Relaxed structures: Zn0.375Cd0.625Se/Zn0.25Cd0.4375Mg0.3125Se0.875Te0.125 on InP(001)

Each layer is strained to the substrate's lattice, and an alloy is one quasirandom cell.

Bulk Zn0.25Cd0.4375Mg0.3125Se0.875Te0.125, strained in its (001) plane (7 Cd, 5 Mg, 14 Se, 2 Te and 4 Zn atoms), relaxed in r2SCAN+rVV10:
32
Lattice="8.3226 0 0 0 8.3226 0 0 0 12.2776" pbc="T T T"
Cd 4.142 4.114 0.742
Cd 4.133 0.017 0.778
Zn 0.017 0.091 0.82
Cd 8.32 4.018 0.821
Se 6.337 0.028 2.223
Se 1.974 0.035 2.296
Se 2.096 4.147 2.449
Se 6.208 4.156 2.383
Mg 2.027 6.312 3.846
Mg 2.076 2.026 3.865
Cd 6.271 2.031 3.929
Cd 6.255 6.314 3.902
Se 4.098 1.941 5.393
Se 4.083 6.394 5.411
Se 0.085 2.002 5.464
Se 0.049 6.344 5.489
Mg 0.117 4.161 6.824
Cd 4.076 4.153 6.823
Zn 0.011 0.029 6.938
Zn 4.147 0.031 6.917
Se 2.092 0.036 8.302
Se 6.231 0.123 8.294
Te 6.284 4.046 8.479
Se 2.027 4.131 8.484
Mg 2.174 6.293 9.798
Mg 2.075 2.027 9.943
Cd 6.188 6.389 9.939
Zn 6.268 1.934 10.01
Se 4.213 2.039 11.367
Se 8.285 1.931 11.464
Se 4.074 6.248 11.476
Te 0.086 6.329 11.572

A superlattice of the two layers (27 Cd, 7 Mg, 46 Se, 2 Te and 14 Zn atoms), relaxed in r2SCAN:
96
Lattice="8.3226 0 0 0 8.3226 0 0 0 36.4364" pbc="T T T"
Zn 0.021 0.045 0.81
Cd 4.153 0.018 0.839
Cd 0.009 4.134 0.814
Cd 4.147 4.131 0.8
Se 1.961 0.117 2.309
Se 6.369 0.116 2.269
Se 2.083 4.048 2.435
Se 6.235 4.048 2.401
Zn 2.043 2.044 3.838
Zn 6.279 2.042 3.812
Cd 2.032 6.283 3.809
Cd 6.287 6.284 3.784
Se 4.167 1.949 5.131
Se 8.314 2.075 5.255
Se 4.166 6.342 5.32
Se 8.312 6.234 5.444
Zn 4.16 0.032 6.675
Zn 8.313 0.035 6.681
Cd 4.159 4.093 6.69
Zn 8.313 4.112 6.69
Se 2.076 0.014 8.009
Se 6.235 0.014 8.016
Se 1.954 4.156 8.146
Se 6.357 4.156 8.152
Cd 2.027 2.035 9.687
Cd 6.284 2.035 9.689
Cd 2.027 6.297 9.695
Cd 6.284 6.297 9.698
Se 4.156 2.087 11.21
Se 8.317 1.952 11.345
Se 4.155 6.235 11.26
Se 8.317 6.379 11.399
Cd 4.159 0.026 12.832
Cd 8.315 4.139 12.803
Zn 8.312 0.038 12.86
Cd 4.161 4.132 12.852
Se 1.971 0.111 14.308
Se 6.341 0.108 14.323
Se 2.055 4.06 14.431
Se 6.261 4.061 14.442
Zn 2.043 2.049 15.822
Zn 6.28 2.05 15.836
Cd 2.017 6.287 15.83
Cd 6.305 6.284 15.85
Se 4.154 2.066 17.127
Se 0.01 1.982 17.262
Se 4.153 6.237 17.34
Se 0.01 6.337 17.505
Zn 0.02 0.063 18.819
Cd 4.146 0.056 18.839
Cd 4.13 4.091 18.838
Cd 0.024 4.084 18.883
Se 1.963 0.03 20.319
Se 6.362 0.043 20.259
Se 6.226 4.159 20.437
Se 2.092 4.165 20.532
Mg 2.051 2.02 21.894
Mg 2.052 6.335 21.897
Cd 6.269 6.326 21.939
Cd 6.285 2.036 21.976
Se 4.087 1.933 23.407
Se 4.099 6.397 23.449
Se 0.091 2.007 23.513
Se 0.066 6.347 23.522
Cd 4.081 4.143 24.844
Mg 0.129 4.169 24.857
Zn 0.016 0.027 24.971
Zn 4.145 0.035 24.95
Se 2.094 0.026 26.335
Se 6.231 0.122 26.316
Te 6.291 4.045 26.499
Se 2.035 4.124 26.508
Mg 2.181 6.278 27.818
Zn 6.262 1.933 28.027
Mg 2.06 2.021 27.956
Cd 6.188 6.388 27.959
Se 4.198 2.031 29.379
Se 8.283 1.915 29.475
Se 4.072 6.249 29.491
Te 0.094 6.343 29.577
Cd 4.14 4.111 31.025
Cd 4.116 0.014 31.079
Zn 0.023 0.086 31.129
Cd 0.001 4.02 31.073
Se 6.331 0.009 32.514
Se 1.972 0.03 32.63
Se 6.225 4.161 32.636
Se 2.078 4.152 32.709
Mg 2.027 6.276 34.15
Cd 6.275 2.04 34.178
Mg 2.052 2.066 34.152
Cd 6.286 6.292 34.193
Se 4.103 2.062 35.629
Se 0.062 1.976 35.741
Se 4.095 6.249 35.667
Se 0.06 6.358 35.813
